Relaxed structures: F-43m CdSe(111)A on R-3m Bi2Te3(0001)

4 cells of CdSe(111)A on 4 of Bi2Te3(0001), with [1-10] along [1-210]; the film is strained by +1.7% and +1.7% in the plane and −1.4% along its normal. The learned potential PET-MAD placed the film on the substrate, for up to three pairs of terminations. DFT then relaxed up to 6 Å on each side of the interface, with the rest of the substrate held and the rest of the film rigid, and the same atoms of each slab alone.

The interface (24 Bi, 28 Cd, 28 Se and 36 Te atoms), relaxed in r2SCAN+rVV10:
116
Lattice="8.7864 0 0 -4.3932 7.6092 0 0 0 67.2" pbc="T T F"
Te 0.007 0.005 6.558
Te 4.4 0.005 6.558
Te -2.189 3.81 6.558
Te 2.204 3.81 6.558
Bi 2.203 1.273 8.265
Bi 6.597 1.273 8.265
Bi 0.007 5.078 8.265
Bi 4.4 5.078 8.265
Te 0.003 2.54 10.329
Te 4.397 2.54 10.329
Te -2.193 6.345 10.329
Te 2.2 6.345 10.329
Bi 0 0 12.366
Bi 4.393 0 12.366
Bi -2.197 3.805 12.366
Bi 2.197 3.805 12.366
Te 2.197 1.268 14.084
Te 6.59 1.268 14.084
Te 0 5.073 14.084
Te 4.393 5.073 14.084
Te 0 2.536 17.097
Te 4.393 2.536 17.097
Te -2.197 6.341 17.097
Te 2.197 6.341 17.097
Bi 0 0 18.816
Bi 4.393 0 18.816
Bi -2.197 3.805 18.816
Bi 2.197 3.805 18.816
Te 2.197 1.268 20.854
Te 6.59 1.268 20.854
Te 0 5.073 20.854
Te 4.393 5.073 20.854
Bi 0 2.536 22.893
Bi 4.393 2.536 22.893
Bi -2.197 6.341 22.893
Bi 2.197 6.341 22.893
Te 0 0 24.612
Te 4.393 0 24.612
Te -2.197 3.805 24.612
Te 2.197 3.805 24.612
Te 2.197 1.268 27.624
Te 6.59 1.268 27.624
Te 0 5.073 27.624
Te 4.393 5.073 27.624
Bi 0 2.536 29.343
Bi 4.393 2.536 29.343
Bi -2.197 6.341 29.343
Bi 2.197 6.341 29.343
Te 4.387 0.002 31.388
Te 8.778 0.001 31.386
Te 2.189 3.807 31.386
Te 6.583 3.805 31.38
Bi 6.582 1.225 33.447
Bi 2.188 1.268 33.398
Bi 0.03 5.095 33.445
Bi 4.35 5.093 33.448
Te -0.007 2.537 35.11
Te 4.378 2.535 35.111
Te -2.206 6.347 35.112
Te 2.187 6.343 35.221
Cd -0.147 2.611 38.29
Cd 4.538 2.621 38.29
Cd -2.207 6.16 38.291
Se 6.586 1.052 38.437
Se 0.175 5.169 38.44
Se 4.192 5.179 38.441
Se 2.194 1.261 38.49
Cd 6.585 1.233 41.09
Cd 0.009 5.068 41.093
Cd 4.368 5.07 41.093
Cd 2.193 1.255 41.169
Se 6.58 3.791 41.919
Se 2.187 3.794 41.951
Se -0.004 7.595 41.951
Se 4.385 7.597 41.951
Cd 2.195 3.787 44.592
Cd 6.588 3.787 44.592
Cd -0.001 7.591 44.592
Cd 4.392 7.591 44.592
Se -0.001 2.518 45.418
Se 4.392 2.518 45.418
Se -2.198 6.323 45.418
Se 2.195 6.323 45.418
Cd -0.001 2.518 48.069
Cd 4.392 2.518 48.069
Cd -2.198 6.323 48.069
Cd 2.195 6.323 48.069
Se 2.195 1.25 48.895
Se 6.589 1.25 48.895
Se -0.001 5.055 48.895
Se 4.392 5.055 48.895
Cd 2.195 1.25 51.547
Cd 6.588 1.25 51.547
Cd -0.001 5.055 51.547
Cd 4.392 5.055 51.547
Se 2.195 3.787 52.372
Se 6.589 3.787 52.372
Se -0.001 7.591 52.372
Se 4.392 7.591 52.372
Cd 2.195 3.787 55.024
Cd 6.588 3.787 55.024
Cd -0.001 7.591 55.024
Cd 4.392 7.591 55.024
Se -0.001 2.516 55.399
Se 4.392 2.521 55.947
Se 2.197 6.322 55.948
Se -2.201 6.321 55.951
Cd 0.004 2.527 57.893
Cd 4.394 2.685 58.661
Cd -2.329 6.247 58.666
Cd 2.339 6.249 58.663
Se 2.062 1.336 59.34
Se 6.73 1.333 59.337
Se 0.004 4.892 59.34
Se 4.397 5.061 59.739
Cd 0.002 2.514 60.631

The strained slab of F-43m CdSe(111)A alone (28 Cd and 28 Se atoms), relaxed in r2SCAN+rVV10:
56
Lattice="8.7864 0 0 -4.3932 7.6092 0 0 0 35.84" pbc="T T F"
Se 6.582 1.05 6.841
Cd -0.168 2.625 6.804
Cd 4.549 2.63 6.806
Se 0.171 5.175 6.849
Cd -2.211 6.147 6.804
Se 2.189 1.265 6.877
Se 4.193 5.178 6.851
Cd 6.584 1.229 9.486
Cd 0.013 5.077 9.492
Cd 4.366 5.075 9.495
Cd 2.191 1.26 9.551
Se 6.582 3.791 10.332
Se 2.187 3.793 10.36
Se -0.01 7.601 10.359
Se 4.388 7.601 10.36
Cd 2.188 3.787 12.998
Cd 6.581 3.787 12.998
Cd -0.009 7.592 12.998
Cd 4.384 7.592 12.998
Se -0.009 2.519 13.823
Se 4.384 2.519 13.823
Se -2.206 6.323 13.823
Se 2.188 6.323 13.823
Cd -0.009 2.519 16.475
Cd 4.384 2.519 16.475
Cd -2.206 6.324 16.475
Cd 2.188 6.324 16.475
Se 2.188 1.251 17.3
Se 6.581 1.251 17.3
Se -0.009 5.055 17.3
Se 4.384 5.055 17.3
Cd 2.188 1.251 19.952
Cd 6.581 1.251 19.952
Cd -0.009 5.055 19.952
Cd 4.384 5.055 19.952
Se 2.188 3.787 20.778
Se 6.581 3.787 20.778
Se -0.009 7.592 20.778
Se 4.384 7.592 20.778
Cd 2.188 3.787 23.429
Cd 6.581 3.787 23.429
Cd -0.009 7.592 23.429
Cd 4.384 7.592 23.429
Se -0.009 2.517 23.804
Se 4.384 2.522 24.353
Se -2.208 6.322 24.357
Se 2.189 6.323 24.354
Cd -0.003 2.527 26.299
Cd 4.386 2.686 27.067
Cd -2.337 6.247 27.071
Cd 2.331 6.249 27.069
Se 2.054 1.337 27.745
Se 6.722 1.333 27.743
Se -0.004 4.892 27.745
Se 4.389 5.062 28.144
Cd -0.005 2.514 29.036

The interface (24 Bi, 28 Cd, 28 Se and 36 Te atoms), relaxed in r2SCAN+rVV10:
116
Lattice="8.7864 0 0 -4.3932 7.6092 0 0 0 67.2" pbc="T T F"
Te 0.007 0.005 6.946
Te 4.4 0.005 6.946
Te -2.189 3.81 6.946
Te 2.204 3.81 6.946
Bi 2.203 1.273 8.653
Bi 6.597 1.273 8.653
Bi 0.007 5.078 8.653
Bi 4.4 5.078 8.653
Te 0.003 2.54 10.717
Te 4.397 2.54 10.717
Te -2.193 6.345 10.717
Te 2.2 6.345 10.717
Bi 0 0 12.754
Bi 4.393 0 12.754
Bi -2.197 3.805 12.754
Bi 2.197 3.805 12.754
Te 2.197 1.268 14.473
Te 6.59 1.268 14.473
Te 0 5.073 14.473
Te 4.393 5.073 14.473
Te 0 2.536 17.485
Te 4.393 2.536 17.485
Te -2.197 6.341 17.485
Te 2.197 6.341 17.485
Bi 0 0 19.204
Bi 4.393 0 19.204
Bi -2.197 3.805 19.204
Bi 2.197 3.805 19.204
Te 2.197 1.268 21.243
Te 6.59 1.268 21.243
Te 0 5.073 21.243
Te 4.393 5.073 21.243
Bi 0 2.536 23.281
Bi 4.393 2.536 23.281
Bi -2.197 6.341 23.281
Bi 2.197 6.341 23.281
Te 0 0 25
Te 4.393 0 25
Te -2.197 3.805 25
Te 2.197 3.805 25
Te 2.197 1.268 28.013
Te 6.59 1.268 28.013
Te 0 5.073 28.013
Te 4.393 5.073 28.013
Bi 0 2.536 29.732
Bi 4.393 2.536 29.732
Bi -2.197 6.341 29.732
Bi 2.197 6.341 29.732
Te 2.309 3.878 31.625
Te -0.02 7.596 31.785
Te 8.714 0.027 31.877
Te 6.518 3.745 31.854
Bi 6.398 0.997 33.747
Bi 0.077 4.476 33.939
Bi 4.429 5.066 33.87
Bi 1.713 1.761 33.971
Te 4.182 2.509 35.544
Te 1.996 6.088 35.519
Te -2.232 6.435 35.535
Te -0.09 1.109 36.183
Se -1.314 3.679 36.178
Cd -2.291 7.041 38.344
Cd 2.288 7.084 38.343
Cd 4.386 3.164 38.368
Cd -0.026 3.411 38.533
Se 2.134 1.99 39.222
Se 4.369 5.69 39.224
Se 6.57 1.965 39.292
Se 0.002 5.955 39.254
Cd 2.172 1.99 41.872
Cd 6.547 1.981 41.926
Cd -0.03 5.802 41.894
Cd 4.356 5.792 41.884
Se -0.035 0.722 42.711
Se 4.358 0.722 42.711
Se -2.232 4.527 42.711
Se 2.162 4.527 42.711
Cd -0.035 0.723 45.363
Cd 4.358 0.723 45.363
Cd -2.232 4.527 45.363
Cd 2.162 4.527 45.363
Se -0.035 3.259 46.188
Se 4.358 3.259 46.188
Se -2.232 7.063 46.188
Se 2.162 7.063 46.188
Cd -0.035 3.259 48.84
Cd 4.358 3.259 48.84
Cd -2.232 7.064 48.84
Cd 2.162 7.064 48.84
Se 2.162 1.991 49.666
Se 6.555 1.991 49.666
Se -0.035 5.795 49.666
Se 4.358 5.795 49.666
Cd 2.162 1.991 52.317
Cd 6.555 1.991 52.317
Cd -0.035 5.795 52.317
Cd 4.358 5.795 52.317
Se -0.035 0.722 53.143
Se 4.358 0.722 53.143
Se -2.232 4.527 53.143
Se 2.162 4.527 53.143
Cd -0.03 0.729 55.779
Cd 4.361 0.744 55.801
Cd -2.241 4.524 55.801
Cd 2.182 4.525 55.8
Se -0.029 3.276 56.635
Se 4.363 3.263 56.589
Se -2.219 7.063 56.633
Se 2.157 7.063 56.632
Cd -0.024 2.735 59.226
Cd -2.679 7.335 59.226
Cd 2.638 7.334 59.219
Cd 4.373 3.266 59.253
Se 2.223 2.026 60.271
Se 6.519 2.021 60.271
Se 4.371 5.747 60.275

The strained slab of F-43m CdSe(111)A alone (28 Cd and 28 Se atoms), relaxed in r2SCAN+rVV10:
56
Lattice="8.7864 0 0 -4.3932 7.6092 0 0 0 38.4" pbc="T T F"
Se 2.216 4.596 7.388
Cd 4.178 3.463 8.947
Cd 2.219 6.861 8.946
Cd 0.254 3.462 8.951
Se 6.607 2.052 9.51
Cd -2.173 7.132 9.955
Se 2.218 2.047 10.11
Se 0.012 5.867 10.11
Se 4.426 5.869 10.108
Cd 6.605 2.047 12.295
Cd 2.212 2.047 12.737
Cd 0.015 5.852 12.736
Cd 4.411 5.853 12.736
Se 0.016 0.78 13.448
Se 4.409 0.78 13.448
Se -2.181 4.584 13.448
Se 2.212 4.584 13.448
Cd 0.016 0.78 16.099
Cd 4.409 0.78 16.099
Cd -2.181 4.584 16.099
Cd 2.212 4.584 16.099
Se 0.016 3.316 16.925
Se 4.409 3.316 16.925
Se -2.181 7.121 16.925
Se 2.212 7.121 16.925
Cd 0.016 3.316 19.577
Cd 4.409 3.316 19.577
Cd -2.181 7.121 19.577
Cd 2.212 7.121 19.577
Se 2.212 2.048 20.402
Se 6.606 2.048 20.402
Se 0.016 5.853 20.402
Se 4.409 5.853 20.402
Cd 2.212 2.048 23.054
Cd 6.606 2.048 23.054
Cd 0.016 5.853 23.054
Cd 4.409 5.853 23.054
Se 0.016 0.78 23.88
Se 4.409 0.78 23.88
Se -2.181 4.584 23.88
Se 2.212 4.584 23.88
Cd 0.021 0.787 26.515
Cd 4.412 0.801 26.538
Cd -2.19 4.581 26.538
Cd 2.232 4.582 26.537
Se 4.414 3.321 27.325
Se 0.021 3.333 27.372
Se -2.168 7.12 27.369
Se 2.207 7.121 27.368
Cd 0.027 2.792 29.962
Cd 4.424 3.324 29.989
Cd -2.628 7.393 29.963
Cd 2.689 7.391 29.956
Se 2.274 2.083 31.007
Se 6.569 2.078 31.008
Se 4.422 5.804 31.012
